Relaxed point defects in Co2AlSi3 (Pn-3m)

Each is one defect in a periodic cell, named by the atoms that it adds and removes. Nearby atoms may have rearranged, and its site needn't be the most stable one. Unless it was free, the lattice is the bulk crystal's, which may come from another functional.

One Co vacancy (Al8Co15Si24), relaxed in r2SCAN:
47
Lattice="5.3838 -5.3838 -5.3838 5.3838 5.3838 -5.3838 5.3838 5.3838 5.3838" pbc="T T T"
Co 8.095 0 -8.095
Si 6.735 -1.325 -6.735
Si 6.735 1.325 -6.735
Si 9.416 1.351 -6.709
Co 5.384 0 -5.384
Co 8.056 2.712 -5.384
Si 9.417 1.351 -4.059
Si 4.033 -1.325 -4.033
Si 6.747 -1.346 -4.02
Si 4.033 1.325 -4.033
Al 6.751 1.305 -4.017
Si 3.985 3.985 -3.974
Si 6.783 3.974 -3.985
Si 9.443 4.033 -4.033
Si 12.093 4.033 -4.033
Co 5.404 -2.738 -2.738
Co 2.672 0 -2.672
Co 5.384 2.712 -2.712
Co 10.768 2.672 -2.672
Co 8.03 5.404 -2.738
Co 8.122 -0.02 -2.646
Si 1.41 -1.399 -1.399
Al 4.079 -1.367 -1.367
Si 6.73 -1.364 -1.364
Si 4.059 1.351 -1.351
Si 6.709 1.351 -1.351
Si 9.368 1.41 -1.399
Al 9.401 4.079 -1.367
Si 9.404 6.73 -1.364
Al 4.017 4.017 -1.305
Si 6.735 4.033 -1.325
Si 6.747 6.747 -1.346
Co 5.384 0 0
Co 2.646 2.646 0.02
Co 8.095 2.672 0
Co 5.384 5.384 0
Co 8.122 8.122 -0.02
Al 1.218 1.218 1.218
Si 4.02 4.02 1.346
Si 6.735 4.033 1.325
Al 6.751 6.751 1.305
Si 4.038 1.364 1.364
Al 6.689 1.367 1.367
Si 9.358 1.399 1.399
Co 5.364 2.738 2.738
Si 6.783 6.783 3.974
Al 4.166 4.166 4.166

One Al vacancy (Al7Co16Si24), relaxed in r2SCAN:
47
Lattice="5.3838 -5.3838 -5.3838 5.3838 5.3838 -5.3838 5.3838 5.3838 5.3838" pbc="T T T"
Co 8.089 -0.034 -8.042
Si 6.73 1.346 -6.73
Si 9.435 1.304 -6.743
Co 8.11 2.705 -5.418
Si 9.408 4.051 -4.08
Si 6.73 -1.257 -4.038
Si 4.038 1.346 -4.038
Al 6.73 1.346 -4.038
Si 9.422 1.346 -4.038
Si 6.73 3.949 -4.038
Si 12.114 4.038 -4.038
Si 4.051 4.051 -3.996
Co 5.729 -3.037 -3.037
Co 7.73 5.729 -3.037
Co 2.726 -0.034 -2.679
Co 8.11 -0.013 -2.658
Co 5.35 2.705 -2.658
Co 10.734 2.726 -2.679
Al 4.178 -1.487 -1.487
Al 9.281 4.178 -1.487
Si 6.772 -1.359 -1.359
Si 6.688 4.051 -1.359
Si 9.408 6.772 -1.359
Si 1.388 -1.333 -1.333
Si 4.024 1.304 -1.333
Si 6.73 1.346 -1.346
Si 9.435 1.388 -1.333
Si 12.072 4.024 -1.333
Si 6.73 6.73 -1.257
Al 3.897 3.897 -1.205
Co 5.37 -0.034 -0.034
Co 8.089 2.726 -0.034
Co 5.35 5.35 -0.013
Co 10.734 5.37 -0.034
Co 8.11 8.11 -0.013
Co 0.345 0.345 0.345
Co 2.347 2.347 0.345
Si 4.127 1.346 1.346
Al 6.73 1.346 1.346
Si 9.333 1.346 1.346
Si 6.73 4.038 1.346
Si 9.435 4.024 1.304
Al 6.73 6.73 1.346
Si 4.024 4.024 1.388
Co 5.37 2.726 2.726
Si 6.73 6.73 3.949
Al 4.178 4.178 4.178

One Si vacancy (Al8Co16Si23), relaxed in r2SCAN:
47
Lattice="5.3838 -5.3838 -5.3838 5.3838 5.3838 -5.3838 5.3838 5.3838 5.3838" pbc="T T T"
Co 8.104 0.033 -8.059
Si 6.73 -1.346 -6.73
Si 6.73 1.364 -6.73
Si 9.456 1.364 -6.716
Co 13.308 2.76 -5.452
Co 10.739 -0.017 -5.351
Co 8.098 2.688 -5.38
Si 6.73 -1.346 -4.137
Al 6.715 1.361 -4.053
Si 6.73 4.038 -4.056
Si 9.456 4.024 -4.056
Si 14.772 4.051 -4.056
Si 4.098 -3.979 -3.979
Si 9.388 -1.359 -4.02
Si 4.072 -1.333 -4.02
Si 9.362 1.287 -3.979
Si 12.114 4.038 -3.939
Co 2.714 0.004 -2.696
Co 5.356 2.709 -2.725
Co 10.739 2.659 -2.675
Co 8.104 5.367 -2.725
Co 5.536 -2.623 -2.623
Co 7.924 -0.068 -2.623
Si 4.072 1.328 -1.359
Si 9.388 6.748 -1.359
Si 1.346 -1.346 -1.346
Al 4.041 -1.346 -1.346
Al 9.419 -1.346 -1.346
Si 1.346 1.328 -1.346
Si 9.388 1.328 -1.333
Si 6.73 1.445 -1.346
Al 4.038 4.038 -1.346
Si 6.73 4.038 -1.346
Al 9.422 4.038 -1.346
Si 6.73 6.63 -1.346
Co 5.536 -0.068 -0.068
Co 10.745 0.004 0.004
Co 2.72 2.659 -0.017
Co 8.104 2.709 0.033
Co 10.739 5.417 -0.017
Al 1.36 1.331 1.331
Si 4.098 1.287 1.287
Si 9.362 6.789 1.287
Al 6.744 1.361 1.361
Si 6.73 4.038 1.364
Al 6.715 6.715 1.361
Co 5.362 2.688 2.688
